Relaxed surfaces of BaIr2O6 (P63/mcm)

Miller indices refer to the conventional cell with roughly a = 5.3 Å, c = 11.2 Å. A slab's termination, or an adsorbate's site, needn't be the most stable one. Unless it was free, the lattice is the bulk crystal's, which may come from another functional.

A (0001) slab (4 Ba, 8 Ir and 24 O atoms), relaxed in r2SCAN:
36
Lattice="5.3109 0 0 0 9.1987 0 0 0 26.9174" pbc="T T F"
Ba 5.304 9.197 8.382
O 3.139 0.001 9.502
O 1.05 1.837 9.555
O 3.739 2.726 9.595
O 0.534 4.599 9.641
O 3.743 6.475 9.592
O 1.053 7.36 9.553
Ir 2.653 1.554 10.654
Ir 0.004 3.082 10.668
Ir 0.006 6.117 10.667
Ir 2.656 7.645 10.653
O 2.019 0 11.665
O 4.286 1.771 11.717
O 4.29 7.43 11.715
O 1.617 2.785 11.755
O 4.762 4.6 11.779
O 1.62 6.413 11.753
Ba 2.66 4.6 13.44
Ba 0.004 0 13.478
O 2.107 0.001 15.139
O 4.276 1.813 15.165
O 1.634 2.83 15.202
O 1.631 6.37 15.2
O 4.273 7.384 15.163
O 4.674 4.599 15.252
Ir 2.659 7.681 16.249
Ir 2.661 1.518 16.251
Ir 0 3.046 16.264
Ir 5.308 6.153 16.263
O 3.19 -0.001 17.276
O 1.088 1.876 17.325
O 1.084 7.326 17.322
O 3.709 2.761 17.364
O 0.484 4.6 17.416
O 3.705 6.436 17.362
Ba 2.649 4.597 18.535

A (0001) slab (2 Ba, 4 Ir and 12 O atoms), relaxed in r2SCAN with the first 6 atoms held:
18
Lattice="5.3109 0 0 -2.6554 4.5994 0 0 0 25.2127" pbc="T T F"
Ba 0 0 11.754
O 3.216 0 13.459
O 1.047 1.814 13.459
O -1.608 2.785 13.459
Ir 2.655 1.533 14.533
Ir 0 3.066 14.533
O 2.078 0 8.01
O -1.039 1.799 8.01
O 1.617 2.8 8.01
Ir 2.655 1.533 8.987
Ir 0 3.066 8.987
O 3.22 0 10.087
O 1.046 1.811 10.087
O -1.61 2.788 10.087
O 2.12 0 15.681
O -1.06 1.836 15.681
O 1.595 2.763 15.681
Ba 0 0 16.815

A (10-12) slab (6 Ba, 12 Ir and 36 O atoms), relaxed in r2SCAN:
54
Lattice="5.3109 0 0 0 14.4296 0 0 0 25.0608" pbc="T T F"
O 2.23 0.76 7.846
O 0.425 7.975 7.846
O 1.659 5.311 7.926
O 0.997 12.526 7.926
Ir 0.116 6.34 8.493
Ir 2.539 13.554 8.493
O 4.385 4.693 8.655
O 3.581 11.907 8.655
Ba 0.03 2.155 9.074
Ba 2.626 9.37 9.074
O 3.676 6.95 9.309
O 4.291 14.165 9.309
Ir 2.733 5.263 9.531
Ir 5.233 12.478 9.531
O 2.126 3.432 10.034
O 0.529 10.647 10.034
O 1.067 6.172 10.116
O 1.589 13.386 10.116
O 3.296 5.059 11.409
O 4.671 12.274 11.409
O 4.278 2.291 11.466
O 3.688 9.506 11.466
Ir 2.658 3.299 11.92
Ir 5.309 10.514 11.92
O 1.594 1.676 12.226
O 1.061 8.891 12.226
Ba 5.248 6.424 12.531
Ba 2.718 13.639 12.531
O 1.06 3.958 12.837
O 1.595 11.173 12.837
Ir 5.307 2.336 13.141
Ir 2.659 9.55 13.141
O 3.686 3.343 13.595
O 4.28 10.558 13.595
O 4.669 0.575 13.652
O 3.297 7.79 13.652
O 1.07 6.677 14.945
O 1.585 13.892 14.945
O 0.526 2.203 15.028
O 2.13 9.418 15.028
Ir 5.23 0.372 15.53
Ir 2.737 7.587 15.53
O 3.679 5.899 15.752
O 4.287 13.114 15.752
Ba 2.622 3.482 15.987
Ba 0.034 10.696 15.987
O 3.578 0.942 16.405
O 4.389 8.157 16.405
Ir 0.12 6.51 16.568
Ir 2.536 13.725 16.568
O 0.993 0.323 17.135
O 1.662 7.538 17.135
O 0.43 4.875 17.218
O 2.225 12.09 17.218

A (10-13) slab (8 Ba, 16 Ir and 48 O atoms, net moment 0.1 μB), relaxed in r2SCAN with the first 27 atoms held:
72
Lattice="5.3109 0 0 2.6554 17.7196 0 0 0 28.1827" pbc="T T F"
O 1.047 4.888 12.229
Ir 5.311 15.238 12.408
O 4.75 13.37 12.533
O 6.358 16.887 12.459
Ba 2.655 1.65 12.649
O 3.703 4.132 12.838
O 2.095 7.649 12.764
Ir 2.655 5.781 12.889
O 3.703 16.131 13.069
O 6.919 11.957 13.671
Ir 5.311 4.588 13.851
O 4.264 6.237 13.902
O 0.561 2.72 13.976
Ba 5.311 8.719 14.091
O 5.872 14.718 14.207
O 4.264 11.201 14.281
Ir 5.311 12.85 14.332
O 1.608 5.481 14.511
O 3.703 1.307 15.114
Ir 2.655 11.657 15.294
O 3.703 13.306 15.345
O 2.095 9.789 15.419
Ba 2.655 15.788 15.534
O 4.75 4.068 15.65
O 1.047 0.551 15.724
Ir 5.311 2.2 15.775
O 6.358 12.55 15.954
O 4.324 1.605 7.965
O 2.849 4.074 8.293
O 1.699 0.901 8.427
Ir 2.742 2.376 8.783
O 3.707 8.525 9.368
Ir 5.371 1.164 9.507
O 7.421 17.063 9.702
O 1.013 2.814 9.778
O 4.925 11.178 9.804
Ba 5.325 5.27 9.858
O 6.28 7.79 9.986
Ir 5.238 9.449 10.109
O 3.737 1.992 10.308
O 4.243 15.493 10.825
Ir 2.625 8.191 10.942
O 1.687 9.894 11.012
O 3.216 6.293 11.073
Ba 2.687 12.331 11.241
O 0.721 0.524 11.295
O 6.943 14.77 11.433
Ir 2.675 16.442 11.419
O 4.289 8.98 11.671
O 4.284 8.41 16.505
Ir 2.674 1.011 16.773
O 1.631 2.678 16.784
Ba 2.708 5.149 16.852
O 5.949 16.913 16.968
O 1.679 7.518 17.143
O 3.223 11.106 17.093
Ir 2.629 9.22 17.228
O 4.272 1.965 17.428
O 3.298 16.162 18.006
Ir 5.242 7.945 18.067
O 6.282 9.602 18.191
Ba 5.337 12.101 18.329
O 4.939 6.216 18.423
O 6.099 14.549 18.42
O 2.272 0.542 18.684
Ir 5.232 16.243 18.702
O 3.698 8.858 18.811
Ba 5.209 0.738 19.406
Ir 2.685 14.868 19.378
O 2.785 13.115 19.495
O 6.77 16.32 19.886
O 4.093 15.808 20.245

A (11-24) slab (12 Ba, 24 Ir and 72 O atoms), relaxed in r2SCAN:
108
Lattice="9.1987 0 0 0 15.3759 0 0 0 27.6955" pbc="T T F"
O 9.127 2.112 8.056
O 9.141 8.952 8.633
O 2.233 11.345 8.564
O 1.984 4.083 8.677
O 6.327 11.305 8.959
Ir 1.526 2.412 9.113
O 6.441 8.385 9.084
O 2.592 8.455 9.097
O 1.856 0.488 9.243
O 7.31 4.016 9.167
Ba 9.193 6.039 9.167
Ir 1.371 9.972 9.28
Ir 7.489 10.018 9.271
Ba 0.295 13.718 9.265
Ir 7.688 2.254 9.398
O 7.592 0.281 9.678
O 9.032 11.206 9.697
O 4.577 15.033 9.767
O 6.018 1.988 10.274
O 0.126 2.381 10.382
O 3.009 2.235 10.48
O 4.569 6.824 10.59
Ir 3.091 0.337 10.766
Ir 6.095 0.123 10.929
O 1.726 6.627 10.938
Ir 6.149 7.915 10.929
Ir 3.139 8.085 10.905
Ba 4.482 11.919 10.938
Ba 4.742 4.216 10.954
O 7.411 6.375 10.982
O 7.669 9.234 10.987
O 1.841 9.649 11.027
O 2.601 13.798 11.131
O 4.703 9.234 11.216
O 6.409 13.664 11.495
O 9.165 13.536 11.763
O 4.567 0.433 12.056
O 1.822 0.422 12.294
O 7.302 0.351 12.494
O 0.095 4.989 12.555
Ir 1.575 6.253 12.843
O 6.371 7.538 12.834
O 2.805 7.791 12.795
Ir 1.554 13.935 12.791
O 6.491 4.583 12.937
O 2.918 4.809 12.899
Ir 7.73 6.11 12.893
Ba 0.062 10.052 13.025
Ir 7.687 13.868 12.976
Ba 0.011 2.237 13.094
O 0.007 7.362 13.199
O 1.855 12.039 13.205
O 7.506 11.993 13.497
O 4.67 11.587 13.64
O 0.07 14.362 14.055
O 2.906 13.957 14.198
O 4.606 3.212 14.497
O 6.454 13.911 14.49
Ba 4.61 8.337 14.602
Ba 4.661 0.522 14.671
Ir 3.087 12.082 14.72
Ir 3.131 4.464 14.803
O 7.517 5.765 14.797
O 1.891 5.99 14.758
O 7.404 2.783 14.901
O 1.772 3.036 14.861
Ir 6.174 4.321 14.853
Ir 6.154 12.014 14.905
O 4.694 5.585 15.141
O 2.703 10.223 15.201
O 6.421 10.151 15.401
O 9.167 10.141 15.64
O 4.566 12.413 15.932
O 1.81 12.285 16.201
O 0.103 1.339 16.48
O 7.2 12.152 16.564
O 6.44 0.924 16.668
O 3.069 1.34 16.709
O 2.811 4.198 16.713
Ba 0.143 6.358 16.741
Ir 7.738 2.489 16.79
Ir 1.549 2.659 16.767
O 6.325 3.946 16.758
Ir 1.496 10.45 16.767
Ba 9.082 14.03 16.757
Ir 7.69 10.237 16.93
O 9.168 3.75 17.106
O 7.609 8.339 17.216
O 4.726 8.192 17.313
O 1.418 8.585 17.422
O 9.177 10.916 17.929
O 2.993 10.293 18.017
O 4.433 14.743 17.999
Ir 3.089 8.319 18.298
Ir 2.889 0.556 18.424
Ir 5.971 0.602 18.416
Ba 4.894 12.231 18.431
Ba 4.594 4.534 18.528
O 2.711 6.557 18.529
O 6.455 10.086 18.452
O 7.192 2.118 18.598
O 1.841 2.188 18.611
Ir 6.126 8.162 18.582
O 1.728 14.644 18.736
O 6.583 6.491 19.019
O 4.542 1.622 19.063
O 6.832 14.605 19.131
O 4.528 8.462 19.64
